Relaxed structures: P4/mmm SrNb4O6(001) on P-6m2 WC(10-10)

1 cell of SrNb4O6(001) on 2 of WC(10-10), with [010] along [1-213]; the film is strained by −1.3% and −3.7% in the plane and +1.4% along its normal. The learned potential PET-MAD placed the film on the substrate, for up to three pairs of terminations. DFT then relaxed up to 6 Å on each side of the interface, with the rest of the substrate held and the rest of the film rigid, and the same atoms of each slab alone.

The interface (10 C, 8 Nb, 12 O, 2 Sr and 10 W atoms), relaxed in r2SCAN+rVV10:
42
Lattice="2.8329 2.9049 0 -2.8329 2.9049 0 0 0 40.96" pbc="T T F"
W -0.002 2.905 6.68
W 2.83 2.905 6.68
C 1.413 1.452 7.407
C 1.413 4.357 7.407
W -0.001 1.452 9.111
W -0.002 4.357 9.111
C -1.421 2.905 9.967
C 1.411 2.905 9.967
W 0 0 11.642
W 0 2.905 11.642
C -1.416 1.453 12.48
C 1.416 1.453 12.48
W 0 1.452 14.155
W 0 4.357 14.162
C -1.416 2.905 15.003
C 1.417 2.905 15.003
W 0 0.013 16.679
W 0 2.892 16.679
C -1.315 4.357 17.447
C 1.315 4.357 17.447
Nb 0 4.357 19.301
O -1.416 2.904 19.903
O 1.417 2.905 19.903
O 0.001 1.452 21.895
Nb -1.415 2.904 21.87
Nb 1.417 2.904 21.87
Nb 0.001 4.357 23.968
O -1.415 2.904 24.107
O 1.418 2.904 24.107
O -0.001 1.452 26.16
Nb -1.417 2.908 26.246
Nb 1.418 2.903 26.245
Nb 0.001 4.357 28.23
O -1.416 2.905 28.39
O 1.417 2.904 28.391
Sr 0.004 1.461 30.164
O -0.007 4.347 30.373
O -1.419 2.903 32.349
O 1.419 2.908 32.347
Nb 0 4.36 32.338
Sr 0.009 1.468 34.042
O -0.013 4.335 34.319

The strained slab of P4/mmm SrNb4O6(001) alone (8 Nb, 12 O and 2 Sr atoms), relaxed in r2SCAN+rVV10:
22
Lattice="2.8329 2.9049 0 -2.8329 2.9049 0 0 0 28" pbc="T T F"
O -1.411 2.902 6.778
O 1.423 2.902 6.778
Nb 0.006 4.355 6.883
Nb -1.41 2.903 8.832
Nb 1.421 2.904 8.832
O 0.006 1.45 9.005
O -1.408 2.901 11.035
O 1.424 2.901 11.035
Nb 0.008 4.354 11.036
O 0.006 1.448 13.092
Nb -1.411 2.904 13.178
Nb 1.424 2.899 13.177
Nb 0.007 4.353 15.162
O -1.409 2.901 15.323
O 1.423 2.9 15.324
Sr 0.011 1.457 17.096
O 0 4.343 17.305
O -1.413 2.899 19.281
O 1.425 2.904 19.28
Nb 0.007 4.356 19.27
Sr 0.015 1.464 20.974
O -0.006 4.331 21.252

The interface (10 C, 8 Nb, 12 O, 2 Sr and 10 W atoms), relaxed in r2SCAN+rVV10:
42
Lattice="2.8329 2.9049 0 -2.8329 2.9049 0 0 0 40.96" pbc="T T F"
W -0.002 2.905 6.515
W 2.83 2.905 6.515
C 1.413 1.452 7.242
C 1.413 4.357 7.242
W -0.001 1.452 8.946
W -0.002 4.357 8.946
C -1.421 2.905 9.802
C 1.411 2.905 9.802
W 0 0 11.476
W 0 2.905 11.476
C -1.416 1.453 12.315
C 1.416 1.453 12.315
W 0.001 1.454 13.997
W 0.002 4.358 13.996
C -1.412 2.912 14.832
C 1.41 2.911 14.833
W 0.014 0.035 16.512
W 0.011 2.93 16.535
C 1.408 1.46 17.222
C 1.396 4.365 17.222
Sr -0.277 5.184 19.681
O -0.067 2.666 20.029
Nb -0.17 2.497 21.882
O -1.568 4 21.976
O 1.277 4.015 21.994
O -0.113 2.615 23.901
Sr -0.157 5.417 23.885
O -1.542 4.039 25.837
O 1.288 4.039 25.838
Nb -0.127 2.585 26.001
Nb -1.543 4.036 27.984
Nb 1.288 4.041 27.984
O -0.128 5.49 28.073
Nb -0.127 2.584 30.137
O -1.542 4.039 30.136
O 1.29 4.037 30.136
O -0.125 5.488 32.149
Nb -1.539 4.033 32.353
Nb 1.288 4.036 32.354
Nb -0.124 2.59 34.289
O -1.541 4.041 34.416
O 1.289 4.04 34.416

The strained slab of P4/mmm SrNb4O6(001) alone (8 Nb, 12 O and 2 Sr atoms), relaxed in r2SCAN+rVV10:
22
Lattice="2.8329 2.9049 0 -2.8329 2.9049 0 0 0 28" pbc="T T F"
O -0.108 2.627 6.771
Sr -0.132 5.567 7
Nb -0.12 2.646 8.725
O -1.535 4.098 8.72
O 1.295 4.099 8.719
O -0.118 2.635 10.693
Sr -0.123 5.563 10.89
O -1.536 4.098 12.672
O 1.294 4.098 12.674
Nb -0.121 2.644 12.837
Nb -1.537 4.095 14.819
Nb 1.294 4.1 14.82
O -0.122 5.549 14.909
Nb -0.121 2.643 16.973
O -1.536 4.097 16.971
O 1.296 4.096 16.972
O -0.119 5.547 18.985
Nb -1.533 4.092 19.189
Nb 1.294 4.095 19.19
Nb -0.118 2.649 21.125
O -1.534 4.1 21.251
O 1.295 4.099 21.252
